Relaxed structures from a DFT study of the reaction BCl3(g) + H* → BCl2* + HCl(g) (exchange with a surface group; the two bonds swap partners) at a surface Ge atom on H-covered Ge(111)

They can include metastable forms and reference structures, such as a clean host or a free molecule. Learned potentials proposed many of the starting structures, and made any amorphous part.

A slab (BCl3Ge72H18), relaxed in r2SCAN+rVV10 with the first 27 atoms held:
94
Lattice="12.0007 0 0 -6.0004 10.3929 0 0 0 30" pbc="T T F"
H 0 0 6
H 4 0 6
H 8.001 0 6
H -2 3.464 6
H 2 3.464 6
H 6 3.464 6
H -4 6.929 6
H 0 6.929 6
H 4 6.929 6
Ge 0 0 7.54
Ge 4 0 7.54
Ge 8.001 0 7.54
Ge -2 3.464 7.54
Ge 2 3.464 7.54
Ge 6 3.464 7.54
Ge -4 6.929 7.54
Ge 0 6.929 7.54
Ge 4 6.929 7.54
Ge 0 2.309 8.357
Ge 4 2.309 8.357
Ge 8.001 2.309 8.357
Ge -2 5.774 8.357
Ge 2 5.774 8.357
Ge 6 5.774 8.357
Ge -4 9.238 8.357
Ge 0 9.238 8.357
Ge 4 9.238 8.357
Ge 0.003 2.308 10.794
Ge 4.003 2.308 10.794
Ge 8.003 2.308 10.795
Ge -1.998 5.772 10.794
Ge 2.003 5.772 10.795
Ge 6.003 5.772 10.794
Ge -3.998 9.237 10.792
Ge 0.002 9.237 10.794
Ge 4.003 9.237 10.794
Ge 2.004 1.151 11.611
Ge 6.005 1.152 11.612
Ge 10.005 1.152 11.612
Ge 0.004 4.616 11.612
Ge 4.005 4.616 11.612
Ge 8.005 4.617 11.612
Ge -1.997 8.081 11.61
Ge 2.004 8.081 11.612
Ge 6.005 8.081 11.61
Ge 2.007 1.149 14.056
Ge 6.007 1.151 14.059
Ge 10.007 1.151 14.059
Ge 0.006 4.615 14.058
Ge 4.007 4.615 14.058
Ge 8.007 4.615 14.059
Ge -1.996 8.081 14.055
Ge 2.007 8.08 14.058
Ge 6.009 8.081 14.055
Ge -1.992 3.459 14.876
Ge 2.008 3.456 14.872
Ge 6.008 3.459 14.877
Ge -3.992 6.924 14.877
Ge 0.004 6.926 14.869
Ge 4.012 6.926 14.87
Ge -5.992 10.388 14.877
Ge -1.992 10.388 14.877
Ge 2.008 10.388 14.877
Ge -1.99 3.458 17.318
Ge 2.01 3.45 17.313
Ge 6.01 3.459 17.318
Ge -3.991 6.923 17.319
Ge 0.003 6.928 17.309
Ge 4.018 6.927 17.309
Ge -5.991 10.388 17.319
Ge -1.99 10.388 17.319
Ge 2.01 10.387 17.319
Ge 0.01 2.303 18.104
Ge 4.013 2.303 18.103
Ge 8.012 2.303 18.102
Ge -1.989 5.766 18.1
Ge 2.011 5.769 18.054
Ge 6.012 5.766 18.103
Ge -3.989 9.232 18.101
Ge 0.011 9.232 18.103
Ge 4.011 9.232 18.102
H 0.014 2.302 19.645
H 4.014 2.303 19.645
H 8.014 2.304 19.644
H -1.982 5.767 19.642
H 2.013 5.772 19.593
H 6.01 5.767 19.645
H -3.987 9.231 19.644
H 0.013 9.226 19.645
H 4.013 9.224 19.644
Cl 2.024 3.989 22.011
B 2.021 5.732 22.017
Cl 3.528 6.606 22.05
Cl 0.51 6.599 22.058

A slab (BCl2Ge72H17), relaxed in r2SCAN+rVV10 with the first 27 atoms held:
92
Lattice="12.0007 0 0 -6.0004 10.3929 0 0 0 30" pbc="T T F"
H 0 0 6
H 4 0 6
H 8.001 0 6
H -2 3.464 6
H 2 3.464 6
H 6 3.464 6
H -4 6.929 6
H 0 6.929 6
H 4 6.929 6
Ge 0 0 7.54
Ge 4 0 7.54
Ge 8.001 0 7.54
Ge -2 3.464 7.54
Ge 2 3.464 7.54
Ge 6 3.464 7.54
Ge -4 6.929 7.54
Ge 0 6.929 7.54
Ge 4 6.929 7.54
Ge 0 2.309 8.357
Ge 4 2.309 8.357
Ge 8.001 2.309 8.357
Ge -2 5.774 8.357
Ge 2 5.774 8.357
Ge 6 5.774 8.357
Ge -4 9.238 8.357
Ge 0 9.238 8.357
Ge 4 9.238 8.357
Ge 0.002 2.309 10.794
Ge 4.003 2.308 10.795
Ge 8.003 2.308 10.793
Ge -1.997 5.771 10.794
Ge 2.004 5.772 10.795
Ge 6.003 5.772 10.794
Ge -3.999 9.237 10.795
Ge 0.004 9.237 10.794
Ge 4.001 9.237 10.794
Ge 2.003 1.154 11.611
Ge 6.006 1.153 11.611
Ge 10.005 1.153 11.611
Ge 0.005 4.617 11.614
Ge 4.005 4.616 11.612
Ge 8.004 4.615 11.611
Ge -1.995 8.081 11.605
Ge 2.004 8.08 11.614
Ge 6.002 8.081 11.611
Ge -1.992 8.079 14.047
Ge 2.004 1.153 14.057
Ge 6.008 1.152 14.057
Ge 10.007 1.151 14.057
Ge 0.007 4.617 14.061
Ge 4.009 4.614 14.059
Ge 8.006 4.613 14.056
Ge 2.006 8.079 14.062
Ge 6.004 8.082 14.057
Ge -1.992 3.46 14.875
Ge 2.01 3.462 14.878
Ge 6.009 3.459 14.882
Ge -3.991 6.926 14.859
Ge 0.004 6.926 14.879
Ge 4.008 6.922 14.879
Ge -5.994 10.39 14.878
Ge -1.993 10.387 14.861
Ge 2.009 10.388 14.876
Ge -1.989 3.46 17.316
Ge 2.02 3.458 17.323
Ge 6.015 3.457 17.326
Ge -3.99 6.927 17.293
Ge 0.005 6.927 17.322
Ge 4.017 6.914 17.324
Ge -5.99 10.388 17.321
Ge -1.992 10.386 17.296
Ge 2.009 10.385 17.317
Ge 0.014 2.308 18.102
Ge 4.018 2.291 18.101
Ge 8.018 2.3 18.103
Ge -1.999 5.771 18.092
Ge 2 5.774 18.124
Ge 6.028 5.768 18.101
Ge -3.985 9.23 18.089
Ge 0.004 9.239 18.096
Ge 4.01 9.228 18.101
H 4.023 2.24 19.64
H 0.017 2.311 19.645
H 8.022 2.298 19.645
H -2.03 5.768 19.633
H 6.079 5.789 19.639
H -3.973 9.222 19.631
H 4.008 9.225 19.644
H -0.006 9.265 19.636
B 2.048 5.742 20.178
Cl 3.389 4.985 21.006
Cl 0.772 6.459 21.131
